Relaxed structures from a DFT study of interstitial B in HfZrO4 (P-1)

They can include metastable forms and reference structures, such as a clean host or a free molecule. Learned potentials proposed many of the starting structures, and made any amorphous part.

A periodic cell (BHf12O48Zr12, charge +3), relaxed in r2SCAN:
73
Lattice="-6.0065 5.1987 -5.2178 -6.0416 -5.2094 -5.2139 -3.3502 0.0228 10.493" pbc="T T T"
O -8.522 -0.91 -7.024
Zr -10.238 0.197 -6.672
Hf -7.377 -2.435 -6.274
Hf -7.372 2.898 -6.237
O -9.087 1.763 -6.015
O -10.917 -1.272 -5.313
O -6.277 1.258 -5.204
O -6.291 -3.943 -5.093
O -11.386 1.278 -5.073
O -8.1 -1.76 -4.405
O -8.1 3.46 -4.364
Hf -9.83 -2.822 -4.121
Hf -4.833 -2.795 -4.141
Hf -9.822 2.397 -4.114
Zr -12.014 -0.213 -3.654
Zr -6.922 -0.212 -3.716
O -8.655 0.849 -3.432
O -10.443 -1.367 -2.697
O -5.336 -1.366 -2.715
O -5.285 3.845 -2.702
O -5.747 -3.872 -2.506
O -5.842 1.36 -2.525
O -10.918 1.359 -2.441
O -7.614 -0.878 -1.784
O -7.626 4.322 -1.753
O -12.716 -0.83 -1.702
O -2.464 -0.784 -1.743
Zr -9.307 0.169 -1.531
Zr -4.25 0.211 -1.524
Zr -14.455 0.229 -1.449
Hf -6.435 -2.397 -1.058
Hf -6.442 2.816 -1.084
O -8.151 -3.472 -0.768
O -8.264 1.767 -0.762
O -3.076 1.757 -0.825
O -10.005 -1.274 -0.077
O -4.895 -1.258 -0.099
O -5.402 1.286 0.119
O -10.757 1.347 0.298
O -7.195 -1.717 0.848
O -12.347 -1.836 0.876
O -7.159 3.46 0.85
Hf -8.866 -2.837 1.113
Hf -8.867 2.498 1.104
Zr -6.036 -0.172 1.528
B -11.569 1.892 1.506
Zr -11.11 -0.481 1.562
Zr -0.893 -0.23 1.56
O -2.616 0.89 1.821
O -12.715 0.985 1.777
O -7.732 -4.321 1.854
O -7.917 0.864 1.869
O -4.486 -1.334 2.497
O -10.522 1.655 2.534
O -9.534 -1.36 2.581
O -9.482 3.916 2.574
O -4.951 1.36 2.73
O -10.071 -3.834 2.76
O -6.702 -0.798 3.585
Zr -3.342 0.239 3.719
Zr -8.404 0.196 3.784
Hf -5.557 -2.393 4.083
Hf -5.553 2.798 4.138
O -7.307 1.794 4.419
O -7.333 -3.344 4.467
O -4.06 -1.268 5.145
O -9.116 -1.28 5.194
O -9.107 3.953 5.206
O -4.438 1.305 5.356
Hf -8.075 2.383 6.339
O -6.124 -2.026 6.365
Zr -5.068 -0.11 6.832
O -6.908 0.78 6.969

A periodic cell (BHf12O48Zr12, charge +1), relaxed in r2SCAN:
73
Lattice="-6.0065 5.1987 -5.2178 -6.0416 -5.2094 -5.2139 -3.3502 0.0228 10.493" pbc="T T T"
O -11.05 -1.117 -8.206
O -8.52 -0.865 -7.029
Zr -10.266 0.222 -6.596
Hf -7.393 -2.411 -6.34
Hf -7.425 2.824 -6.341
O -9.089 1.721 -5.982
O -10.975 -1.297 -5.339
O -6.481 -3.842 -5.162
O -6.271 1.209 -5.107
O -11.396 1.291 -5.036
O -8.179 -1.699 -4.437
O -8.12 3.489 -4.427
Hf -9.841 -2.838 -4.124
Hf -9.812 2.419 -4.08
Zr -6.97 -0.263 -3.701
Zr -12.083 -0.206 -3.643
O -8.66 0.901 -3.364
O -10.477 -1.357 -2.697
O -5.381 -1.336 -2.732
O -5.787 -3.839 -2.465
O -5.831 1.492 -2.495
O -10.973 1.355 -2.424
O -12.796 -0.914 -1.765
O -7.682 -0.896 -1.767
O -2.566 -0.864 -1.811
O -7.497 4.312 -1.834
Zr -9.403 0.21 -1.484
Zr -4.271 0.238 -1.523
Zr -14.511 0.197 -1.354
Hf -6.467 -2.377 -1.065
Hf -6.548 2.765 -0.972
O -3.103 1.757 -0.811
O -8.163 -3.508 -0.745
O -8.211 1.713 -0.723
O -4.914 -1.274 -0.102
O -10.106 -1.311 -0.04
O -5.399 1.264 0.148
O -10.5 1.276 0.183
O -7.242 -1.729 0.835
O -12.628 -1.327 0.786
O -7.244 3.47 0.864
Hf -8.926 -2.872 1.141
B -13.602 -0.266 1.234
Hf -8.957 2.411 1.168
Zr -0.838 -0.168 1.436
Zr -10.98 -0.199 1.625
Zr -6.047 -0.231 1.551
O -2.603 0.909 1.818
O -7.773 -4.331 1.884
O -12.838 0.823 1.881
O -7.766 0.895 1.869
O -4.44 -1.341 2.53
O -9.612 3.853 2.535
O -9.516 -1.365 2.553
O -10.105 -3.845 2.752
O -10.066 1.346 2.793
O -4.914 1.368 2.751
O -6.727 -0.844 3.49
Zr -3.298 0.214 3.704
Zr -8.451 0.211 3.786
Hf -5.541 2.813 4.111
Hf -5.59 -2.375 4.197
O -7.34 -3.389 4.43
O -7.24 1.742 4.519
O -3.994 -1.267 5.135
O -9.23 3.805 5.087
O -9.16 -1.292 5.157
O -4.488 1.298 5.354
O -6.341 -1.763 6.1
Hf -8.123 -2.856 6.289
Hf -8.113 2.321 6.312
Zr -5.148 -0.208 6.767
O -6.862 0.947 7.059

A periodic cell (BHf12O48Zr12, charge -1), relaxed in r2SCAN:
73
Lattice="-6.0065 5.1987 -5.2178 -6.0416 -5.2094 -5.2139 -3.3502 0.0228 10.493" pbc="T T T"
O -8.576 -0.889 -7.004
Zr -10.287 0.218 -6.764
Hf -7.381 2.808 -6.398
Hf -7.402 -2.402 -6.309
O -9.14 1.768 -6.071
O -10.942 -1.283 -5.315
O -6.508 1.409 -5.165
O -6.265 -3.955 -5.11
O -11.419 1.249 -5.063
O -8.163 3.542 -4.454
O -8.139 -1.697 -4.405
Hf -9.821 -2.784 -4.08
Hf -9.799 2.367 -4.142
Zr -6.818 -0.146 -3.773
Zr -12.075 -0.24 -3.651
O -8.604 0.92 -3.39
O -4.924 -1.005 -3.07
O -10.457 -1.356 -2.677
O -5.39 3.889 -2.736
O -5.79 -3.619 -2.495
O -10.908 1.318 -2.473
O -5.825 1.394 -2.423
O -7.484 -0.911 -1.82
O -2.533 -0.823 -1.805
O -7.641 4.344 -1.771
O -12.753 -0.821 -1.725
Zr -14.544 0.21 -1.473
Zr -9.288 0.172 -1.51
Zr -4.254 0.26 -1.38
Hf -6.48 2.845 -1.046
Hf -6.577 -2.475 -0.941
O -8.247 -3.514 -0.716
O -8.129 1.687 -0.742
O -3.049 1.728 -0.732
O -10.002 -1.342 -0.08
O -4.975 -1.3 -0.148
O -10.41 1.156 0.092
O -5.366 1.28 0.195
O -12.352 -1.765 0.867
O -7.278 -1.767 0.909
O -7.213 3.442 0.871
Hf -9.029 -2.853 1.179
Hf -8.941 2.325 1.164
Zr -0.932 -0.204 1.487
Zr -11.154 -0.243 1.571
Zr -6.065 -0.226 1.577
O -7.793 -4.343 1.833
O -12.979 0.747 1.79
O -7.738 0.86 1.906
O -2.621 0.926 1.856
O -4.427 -1.369 2.474
O -9.554 3.822 2.529
O -9.611 -1.385 2.56
O -10.093 1.325 2.744
O -10.109 -3.869 2.776
O -4.954 1.359 2.779
O -6.665 -0.908 3.528
Zr -3.403 0.194 3.732
Zr -8.375 0.177 3.957
Hf -5.506 -2.477 4.168
Hf -5.587 2.835 4.194
O -7.314 -3.425 4.409
O -7.376 1.903 4.402
O -9.238 -1.37 5.125
O -3.963 -1.314 5.092
O -9.173 3.954 5.137
O -4.535 1.247 5.363
O -5.989 -2.194 6.202
Hf -7.936 -2.795 6.294
Hf -8.15 2.399 6.295
B -7.599 0.017 6.392
Zr -5.223 -0.279 6.715
O -6.833 1.03 7.187

A periodic cell (BHf12O48Zr12, atomic moments summing to 0.7 μB), relaxed in r2SCAN:
73
Lattice="-6.0065 5.1987 -5.2178 -6.0416 -5.2094 -5.2139 -3.3502 0.0228 10.493" pbc="T T T"
O -8.54 -0.834 -7.025
Zr -10.295 0.19 -6.705
Hf -7.388 -2.403 -6.329
Hf -7.405 2.782 -6.321
O -9.128 1.735 -6.045
O -10.934 -1.261 -5.316
O -6.353 -3.85 -5.109
O -6.29 1.248 -5.11
O -11.418 1.284 -5.08
O -8.134 -1.706 -4.415
O -8.162 3.48 -4.411
Hf -9.839 -2.796 -4.103
Hf -4.828 -2.642 -4.099
Hf -9.855 2.41 -4.119
Zr -12.072 -0.216 -3.654
Zr -6.988 -0.17 -3.69
O -8.691 0.904 -3.404
O -10.463 -1.329 -2.696
O -5.392 -1.289 -2.686
O -5.286 3.892 -2.744
O -5.801 -3.805 -2.5
O -5.847 1.399 -2.485
O -10.98 1.386 -2.434
O -12.822 -1.024 -1.853
O -7.676 -0.868 -1.77
O -2.539 -0.862 -1.774
O -7.61 4.343 -1.823
Zr -9.393 0.237 -1.47
Zr -4.256 0.252 -1.493
Zr -14.512 0.108 -1.401
Hf -6.473 2.84 -1.076
Hf -6.498 -2.365 -1.04
O -8.164 1.749 -0.779
O -3.084 1.785 -0.812
O -8.167 -3.484 -0.742
O -10.008 -1.28 -0.082
O -4.925 -1.26 -0.09
O -10.443 1.324 0.166
O -5.379 1.304 0.152
B -13.11 0.52 0.332
O -7.238 -1.708 0.836
O -7.241 3.531 0.776
O -12.254 -1.923 0.968
Hf -8.914 2.409 1.131
Hf -8.939 -2.842 1.161
Zr -11.101 -0.251 1.542
Zr -0.885 -0.21 1.476
Zr -6.041 -0.204 1.553
O -12.881 0.934 1.698
O -2.615 0.918 1.809
O -7.736 -4.262 1.928
O -7.743 0.916 1.856
O -4.443 -1.326 2.526
O -9.605 3.83 2.543
O -9.535 -1.377 2.562
O -10.127 -3.848 2.777
O -10.067 1.342 2.775
O -4.923 1.373 2.771
O -6.77 -0.9 3.466
Zr -3.325 0.249 3.723
Zr -8.489 0.247 3.759
Hf -5.516 -2.318 4.19
Hf -5.563 2.811 4.204
O -7.288 1.727 4.483
O -7.17 -3.516 4.628
O -4.006 -1.25 5.144
O -9.155 -1.249 5.173
O -9.255 3.831 5.163
O -4.445 1.271 5.37
O -6.37 -1.69 6.089
Hf -8.034 2.408 6.359
Zr -5.155 -0.18 6.801
O -6.929 0.844 7.074

A periodic cell (BHf12O48Zr12, charge +2, atomic moments summing to 0.6 μB), relaxed in r2SCAN:
73
Lattice="-6.0065 5.1987 -5.2178 -6.0416 -5.2094 -5.2139 -3.3502 0.0228 10.493" pbc="T T T"
O -11.057 -1.102 -8.268
O -8.511 -0.866 -7.039
Zr -10.27 0.236 -6.609
Hf -7.39 -2.415 -6.31
Hf -7.413 2.829 -6.338
O -9.094 1.728 -6.014
O -10.967 -1.295 -5.357
O -6.366 -3.89 -5.11
O -6.288 1.216 -5.121
O -11.403 1.283 -5.048
O -8.167 -1.715 -4.423
O -8.141 3.478 -4.426
Hf -9.857 -2.824 -4.122
Hf -9.848 2.414 -4.091
Zr -7.001 -0.239 -3.694
Zr -12.082 -0.206 -3.65
O -8.68 0.905 -3.374
O -10.482 -1.354 -2.701
O -5.38 -1.289 -2.729
O -5.759 -3.81 -2.478
O -5.837 1.505 -2.5
O -10.986 1.357 -2.431
O -12.789 -0.905 -1.759
O -7.683 -0.882 -1.769
O -2.555 -0.854 -1.8
O -7.49 4.321 -1.832
Zr -9.412 0.214 -1.484
Zr -4.265 0.241 -1.511
Zr -14.503 0.206 -1.399
Hf -6.479 -2.372 -1.063
Hf -6.555 2.756 -0.963
O -8.171 -3.503 -0.756
O -3.076 1.745 -0.793
O -8.221 1.721 -0.731
O -4.918 -1.272 -0.101
O -10.088 -1.303 -0.039
O -5.397 1.272 0.145
O -10.503 1.28 0.179
O -7.236 -1.733 0.837
O -12.567 -1.427 0.812
O -7.238 3.468 0.868
Hf -8.922 -2.859 1.133
Hf -8.955 2.421 1.161
B -13.495 -0.422 1.26
Zr -0.948 -0.19 1.453
Zr -10.939 -0.192 1.623
Zr -6.046 -0.228 1.552
O -12.886 0.768 1.772
O -2.631 0.898 1.821
O -7.783 -4.334 1.874
O -7.775 0.888 1.862
O -4.439 -1.342 2.53
O -9.609 3.86 2.535
O -9.508 -1.365 2.562
O -10.105 -3.837 2.769
O -10.069 1.355 2.781
O -4.921 1.369 2.757
O -6.727 -0.85 3.493
Zr -3.328 0.216 3.732
Zr -8.442 0.212 3.774
Hf -5.546 2.815 4.12
Hf -5.598 -2.386 4.199
O -7.342 -3.399 4.467
O -7.25 1.736 4.508
O -4.005 -1.264 5.143
O -9.234 3.849 5.096
O -9.158 -1.284 5.174
O -4.49 1.305 5.36
O -6.333 -1.759 6.125
Hf -8.114 -2.729 6.328
Hf -8.131 2.284 6.299
Zr -5.14 -0.19 6.777
O -6.872 0.936 7.063

A periodic cell (BHf12O48Zr12, charge +3), relaxed in r2SCAN:
73
Lattice="-6.0065 5.1987 -5.2178 -6.0416 -5.2094 -5.2139 -3.3502 0.0228 10.493" pbc="T T T"
O -8.543 -0.853 -7.008
Zr -10.276 0.224 -6.743
Hf -7.374 -2.344 -6.321
Hf -7.363 2.772 -6.324
O -9.077 1.733 -6.024
O -10.933 -1.252 -5.31
O -6.313 -3.985 -5.166
O -11.391 1.305 -5.081
O -6.286 1.296 -5.116
O -8.164 3.555 -4.529
O -8.111 -1.707 -4.416
Hf -9.834 -2.746 -4.067
Hf -9.823 2.409 -4.129
Zr -12.054 -0.199 -3.672
Zr -6.941 -0.187 -3.729
O -8.612 0.927 -3.409
O -5.036 -1.279 -2.839
O -10.446 -1.315 -2.683
O -5.345 3.877 -2.728
O -5.869 -3.776 -2.521
O -10.933 1.378 -2.464
O -5.755 1.389 -2.456
O -2.724 -0.981 -2.045
O -7.503 -0.849 -1.814
O -7.663 4.319 -1.817
O -12.754 -0.854 -1.735
Zr -14.464 0.208 -1.473
Zr -9.339 0.238 -1.488
Zr -4.339 0.363 -1.299
Hf -6.476 2.874 -1.056
Hf -6.495 -2.418 -1.008
O -8.181 -3.439 -0.762
O -8.155 1.735 -0.751
O -3.041 1.762 -0.801
O -10.019 -1.237 -0.072
O -4.927 -1.225 -0.077
O -10.504 1.322 0.149
O -5.397 1.359 0.214
O -7.232 3.517 0.827
O -12.316 -1.816 0.921
O -7.209 -1.721 0.861
Hf -8.916 -2.735 1.133
Hf -8.904 2.374 1.127
Zr -0.932 -0.23 1.507
Zr -11.159 -0.196 1.561
Zr -6.029 -0.191 1.601
O -7.808 -4.322 1.831
O -12.925 0.851 1.802
O -2.633 0.921 1.804
O -7.756 0.889 1.86
O -4.437 -1.342 2.534
O -9.579 -1.33 2.555
O -9.568 3.873 2.573
O -10.098 -3.827 2.756
O -10.073 1.372 2.763
O -4.931 1.392 2.774
O -6.741 -0.867 3.506
Zr -3.337 0.261 3.694
Zr -8.47 0.235 3.763
Hf -5.545 -2.39 4.137
Hf -5.562 2.838 4.178
O -7.276 -3.453 4.465
O -7.286 1.767 4.474
O -9.153 -1.281 5.161
O -4.034 -1.248 5.157
O -9.113 3.901 5.165
O -4.427 1.343 5.34
O -6.446 -1.633 6.178
Hf -8.15 -2.94 6.273
Hf -8.052 2.447 6.333
Zr -4.852 -0.082 6.726
O -6.943 0.598 6.983
B -7.033 -0.873 7.249

A periodic cell (BHf12O48Zr12, charge +3), relaxed in r2SCAN:
73
Lattice="-6.0065 5.1987 -5.2178 -6.0416 -5.2094 -5.2139 -3.3502 0.0228 10.493" pbc="T T T"
O -8.552 -0.904 -7.008
Zr -10.293 0.187 -6.694
Hf -7.391 -2.432 -6.29
Hf -7.352 2.799 -6.318
O -9.08 1.721 -6.056
O -10.947 -1.274 -5.316
O -6.258 -3.932 -5.131
O -11.394 1.271 -5.097
O -6.255 1.28 -5.112
O -8.086 -1.759 -4.402
O -8.094 3.445 -4.433
Hf -9.816 2.396 -4.17
Hf -9.831 -2.807 -4.111
Hf -4.969 -2.719 -4.063
Zr -12.044 -0.216 -3.658
Zr -6.95 -0.166 -3.704
O -8.666 0.872 -3.435
O -10.466 -1.34 -2.697
O -5.386 -1.316 -2.684
O -5.305 3.872 -2.717
O -5.813 -3.842 -2.496
O -10.926 1.398 -2.49
O -5.838 1.38 -2.485
O -7.662 -0.868 -1.778
O -2.504 -0.869 -1.8
O -7.641 4.308 -1.798
O -12.761 -0.876 -1.732
Zr -14.487 0.178 -1.451
Zr -9.353 0.182 -1.536
Zr -4.239 0.224 -1.511
Hf -6.488 2.813 -1.063
Hf -6.476 -2.368 -1.035
O -3.06 1.745 -0.807
O -8.151 -3.482 -0.732
O -8.31 1.762 -0.741
O -4.9 -1.262 -0.117
O -10.001 -1.233 -0.043
O -5.385 1.307 0.126
O -10.789 1.35 0.273
B -12.158 1.736 0.679
O -7.209 -1.709 0.837
O -7.232 3.498 0.839
O -12.323 -1.776 0.899
Hf -8.9 -2.829 1.137
Hf -8.909 2.427 1.16
Zr -0.92 -0.257 1.518
Zr -6.032 -0.157 1.504
Zr -11.063 -0.378 1.65
O -12.78 0.967 1.735
O -7.766 0.902 1.835
O -2.596 0.914 1.814
O -7.709 -4.246 1.947
O -4.407 -1.288 2.443
O -9.535 -1.411 2.601
O -9.53 3.876 2.554
O -10.093 -3.885 2.769
O -10.05 1.349 2.777
O -4.921 1.381 2.751
O -6.745 -0.853 3.47
Zr -3.319 0.276 3.719
Zr -8.466 0.274 3.768
Hf -5.461 -2.246 3.954
Hf -5.55 2.818 4.185
O -7.276 1.773 4.458
O -7.082 -3.537 4.695
O -4.063 -1.249 5.118
O -9.131 -1.262 5.181
O -9.114 3.93 5.164
O -4.445 1.31 5.377
O -6.247 -2.019 6.176
Hf -8.043 2.41 6.366
Zr -5.119 -0.163 6.811
O -6.907 0.804 7.003

A periodic cell (BHf12O48Zr12, charge +1), relaxed in r2SCAN:
73
Lattice="-6.0065 5.1987 -5.2178 -6.0416 -5.2094 -5.2139 -3.3502 0.0228 10.493" pbc="T T T"
O -8.564 -0.878 -7.03
Zr -10.279 0.216 -6.738
Hf -7.423 -2.395 -6.334
Hf -7.351 2.766 -6.323
O -9.103 1.741 -6.032
O -10.928 -1.292 -5.339
O -6.28 -3.977 -5.099
O -11.402 1.267 -5.092
O -6.387 1.313 -5.123
O -8.161 -1.744 -4.424
O -8.128 3.471 -4.436
Hf -4.81 -2.879 -4.127
Hf -9.853 -2.817 -4.114
Hf -9.816 2.372 -4.127
Zr -12.057 -0.225 -3.691
Zr -6.915 -0.229 -3.726
O -8.639 0.879 -3.412
O -10.466 -1.36 -2.712
O -5.306 -1.368 -2.732
O -5.338 3.831 -2.748
O -5.871 -3.855 -2.497
O -5.72 1.328 -2.516
O -10.95 1.373 -2.48
O -2.468 -0.888 -1.854
O -7.624 -0.878 -1.797
O -7.636 4.303 -1.768
O -12.688 -0.773 -1.712
Zr -9.361 0.216 -1.503
Zr -4.24 0.16 -1.463
Zr -14.423 0.239 -1.42
Hf -6.484 -2.394 -1.07
Hf -6.434 2.795 -1.085
O -8.192 -3.456 -0.782
O -8.151 1.71 -0.769
O -3.066 1.698 -0.834
O -10.019 -1.259 -0.076
O -4.895 -1.282 -0.099
O -10.506 1.305 0.142
O -5.371 1.265 0.13
O -7.204 -1.742 0.823
O -7.183 3.448 0.836
O -12.348 -1.769 0.88
Hf -8.922 -2.768 1.119
Hf -8.872 2.325 1.14
Zr -0.931 -0.253 1.521
Zr -11.151 -0.203 1.564
Zr -6.025 -0.213 1.561
O -7.789 -4.326 1.838
O -7.745 0.838 1.848
O -12.882 0.948 1.838
O -2.64 0.88 1.813
O -9.601 -1.361 2.538
O -4.422 -1.355 2.531
O -9.432 3.823 2.58
O -10.089 1.366 2.747
O -10.051 -3.857 2.794
O -4.937 1.359 2.768
O -6.729 -0.896 3.457
Zr -3.339 0.233 3.725
Zr -8.455 0.2 3.848
Hf -5.532 -2.391 4.123
Hf -5.562 2.836 4.163
O -7.365 1.947 4.323
O -7.265 -3.409 4.524
O -9.262 -1.375 5.145
O -4.029 -1.298 5.188
O -9.129 3.934 5.165
O -4.448 1.286 5.381
O -6.525 -1.35 6.017
B -7.266 -0.12 5.975
Hf -8.086 2.431 6.267
Zr -4.836 -0.196 6.867
O -6.782 0.789 6.928

A periodic cell (BHf12O48Zr12, charge +1), relaxed in r2SCAN:
73
Lattice="-6.0065 5.1987 -5.2178 -6.0416 -5.2094 -5.2139 -3.3502 0.0228 10.493" pbc="T T T"
O -8.562 -0.841 -7.058
Zr -10.304 0.205 -6.677
Hf -7.436 -2.388 -6.341
O -9.084 1.715 -6.004
O -10.931 -1.263 -5.296
O -6.396 -3.967 -5.138
O -11.404 1.273 -5.089
O -6.234 1.264 -5.095
O -8.102 -1.751 -4.403
O -8.101 3.402 -4.413
Hf -4.99 -2.814 -4.203
Hf -9.831 -2.817 -4.09
Hf -9.824 2.388 -4.122
Zr -12.055 -0.236 -3.651
Zr -6.941 -0.183 -3.69
O -8.671 0.864 -3.398
O -10.454 -1.364 -2.682
O -5.368 -1.365 -2.724
O -5.299 3.873 -2.708
O -5.815 -3.881 -2.528
O -10.963 1.354 -2.459
O -5.835 1.375 -2.481
O -7.644 -0.868 -1.761
O -7.648 4.295 -1.78
O -12.736 -0.868 -1.727
O -2.405 -0.657 -1.609
Zr -9.357 0.217 -1.478
Zr -4.239 0.24 -1.492
Zr -14.497 0.19 -1.441
Hf -6.479 -2.384 -1.063
Hf -6.463 2.812 -1.051
O -8.178 -3.488 -0.777
O -8.192 1.743 -0.751
O -3.128 1.842 -0.827
O -10 -1.285 -0.061
O -4.894 -1.281 -0.109
O -10.524 1.274 0.178
O -5.37 1.282 0.152
O -7.207 -1.736 0.825
O -7.213 3.475 0.835
O -12.361 -1.667 0.875
Hf -8.91 -2.841 1.129
Hf -8.927 2.399 1.157
Zr -0.954 -0.295 1.508
Zr -6.016 -0.217 1.55
Zr -11.051 -0.27 1.567
O -2.648 0.858 1.804
O -7.74 -4.306 1.868
O -7.711 0.891 1.851
O -12.675 1.304 1.921
B -11.931 2.529 1.925
O -9.567 -1.38 2.54
O -4.44 -1.367 2.529
O -9.405 3.899 2.575
O -10.075 -3.838 2.769
O -9.95 1.269 2.794
O -4.929 1.354 2.783
O -6.736 -0.911 3.495
Zr -8.422 0.243 3.786
Zr -3.365 0.21 3.75
Hf -5.578 -2.432 4.125
Hf -10.727 2.814 4.088
Hf -5.542 2.824 4.187
O -7.333 -3.47 4.534
O -7.247 1.757 4.494
O -9.183 -1.281 5.143
O -4.103 -1.299 5.179
O -9.108 3.929 5.182
O -4.449 1.271 5.402
O -6.446 -1.796 6.17
Hf -8.04 2.412 6.368
Zr -5.079 -0.195 6.897
O -6.868 0.856 7.059

A periodic cell (BHf12O48Zr12, atomic moments summing to 0.7 μB), relaxed in r2SCAN:
73
Lattice="-6.0065 5.1987 -5.2178 -6.0416 -5.2094 -5.2139 -3.3502 0.0228 10.493" pbc="T T T"
O -8.518 -0.94 -7.012
Zr -10.265 0.176 -6.74
Hf -7.296 2.769 -6.234
O -9.077 1.758 -6.064
O -10.904 -1.337 -5.323
O -6.151 -3.85 -5.1
O -11.392 1.215 -5.095
O -6.244 1.246 -5.135
O -8.131 -1.787 -4.471
O -7.983 3.191 -4.266
Hf -9.859 -2.826 -4.096
Hf -9.805 2.343 -4.126
Zr -6.958 -0.255 -3.737
Zr -12.06 -0.246 -3.67
O -8.727 0.735 -3.459
O -10.469 -1.4 -2.698
O -5.368 -1.398 -2.742
O -5.28 3.817 -2.706
O -5.812 -3.879 -2.488
O -10.947 1.337 -2.461
O -5.94 1.358 -2.531
O -12.778 -0.905 -1.762
O -7.626 -0.909 -1.787
O -7.637 4.326 -1.803
O -2.55 -0.793 -1.722
Zr -4.457 0.152 -1.565
Zr -9.354 0.196 -1.487
Zr -14.52 0.206 -1.449
Hf -6.487 -2.462 -1.073
Hf -6.481 2.842 -1.11
O -8.197 -3.499 -0.752
O -2.795 1.457 -0.828
O -8.186 1.727 -0.794
B -2.207 0.109 -0.638
O -4.95 -1.353 -0.104
O -10.018 -1.294 -0.084
O -5.335 1.272 0.102
O -10.485 1.266 0.162
O -7.23 -1.761 0.835
O -7.217 3.47 0.809
O -12.316 -1.768 0.867
Hf -8.929 -2.831 1.119
Hf -8.933 2.388 1.12
Zr -0.962 -0.215 1.402
Zr -6.017 -0.248 1.527
Zr -11.142 -0.238 1.561
O -7.772 -4.342 1.844
O -7.735 0.883 1.812
O -12.856 0.851 1.851
O -2.621 0.945 1.861
O -4.419 -1.37 2.49
O -9.535 -1.348 2.537
O -9.623 3.87 2.552
O -10.076 -3.829 2.746
O -4.946 1.341 2.738
O -10.033 1.367 2.781
O -6.718 -0.886 3.451
Zr -8.437 0.24 3.739
Zr -3.343 0.204 3.711
Hf -5.563 -2.406 4.163
Hf -10.601 -2.341 4.171
Hf -5.564 2.812 4.169
O -7.252 -3.475 4.461
O -7.252 1.72 4.47
O -3.998 -1.283 5.134
O -9.108 -1.243 5.152
O -9 3.871 5.164
O -4.476 1.269 5.354
O -6.298 -1.729 6.096
Hf -7.999 -2.833 6.379
Hf -8.035 2.41 6.371
Zr -5.142 -0.178 6.727
O -6.903 0.865 7.084

A periodic cell (BHf12O48Zr12, charge -1), relaxed in r2SCAN:
73
Lattice="-6.0065 5.1987 -5.2178 -6.0416 -5.2094 -5.2139 -3.3502 0.0228 10.493" pbc="T T T"
O -8.535 -0.815 -7.012
Zr -10.272 0.212 -6.682
Hf -7.389 -2.391 -6.348
Hf -7.379 2.788 -6.307
O -9.097 1.736 -5.999
O -10.927 -1.251 -5.3
O -6.435 -3.827 -5.142
O -6.276 1.245 -5.091
O -11.396 1.295 -5.06
O -8.14 -1.691 -4.416
O -8.131 3.488 -4.396
Hf -9.827 -2.795 -4.095
Hf -4.827 -2.718 -4.132
Hf -9.816 2.415 -4.095
Zr -6.958 -0.191 -3.68
Zr -12.065 -0.208 -3.631
O -8.663 0.906 -3.378
O -10.463 -1.319 -2.687
O -5.388 -1.329 -2.674
O -5.249 3.878 -2.719
O -5.822 -3.841 -2.489
O -5.833 1.387 -2.467
O -10.959 1.386 -2.415
O -12.841 -1.04 -1.847
O -7.671 -0.882 -1.762
O -2.524 -0.869 -1.762
O -7.589 4.337 -1.823
Zr -4.245 0.235 -1.486
Zr -9.378 0.239 -1.449
Zr -14.491 0.138 -1.34
Hf -6.449 2.845 -1.069
Hf -6.477 -2.365 -1.031
O -8.13 1.743 -0.76
O -3.101 1.8 -0.826
O -8.139 -3.496 -0.719
O -9.998 -1.278 -0.08
O -4.908 -1.262 -0.074
O -10.402 1.346 0.179
O -5.368 1.304 0.17
B -13.083 0.515 0.446
O -7.229 -1.697 0.839
O -7.231 3.551 0.777
O -12.204 -2.013 1.022
Hf -8.938 -2.834 1.178
Hf -8.892 2.415 1.152
Zr -11.146 -0.212 1.53
Zr -0.817 -0.19 1.479
Zr -6.026 -0.204 1.566
O -2.597 0.928 1.817
O -12.802 1.041 1.819
O -7.718 0.925 1.87
O -7.713 -4.233 1.971
O -4.426 -1.322 2.54
O -9.514 -1.388 2.578
O -9.588 3.846 2.555
O -10.121 -3.854 2.774
O -10.036 1.356 2.796
O -4.906 1.383 2.79
O -6.756 -0.899 3.468
Zr -3.299 0.252 3.723
Zr -8.491 0.237 3.769
Hf -5.506 -2.318 4.21
Hf -5.562 2.821 4.231
O -7.277 1.717 4.497
O -7.153 -3.51 4.643
O -9.163 -1.242 5.178
O -3.98 -1.249 5.15
O -9.22 3.82 5.168
O -4.42 1.26 5.373
O -6.359 -1.675 6.073
Hf -8.002 2.393 6.38
Zr -5.14 -0.193 6.803
O -6.938 0.799 7.079
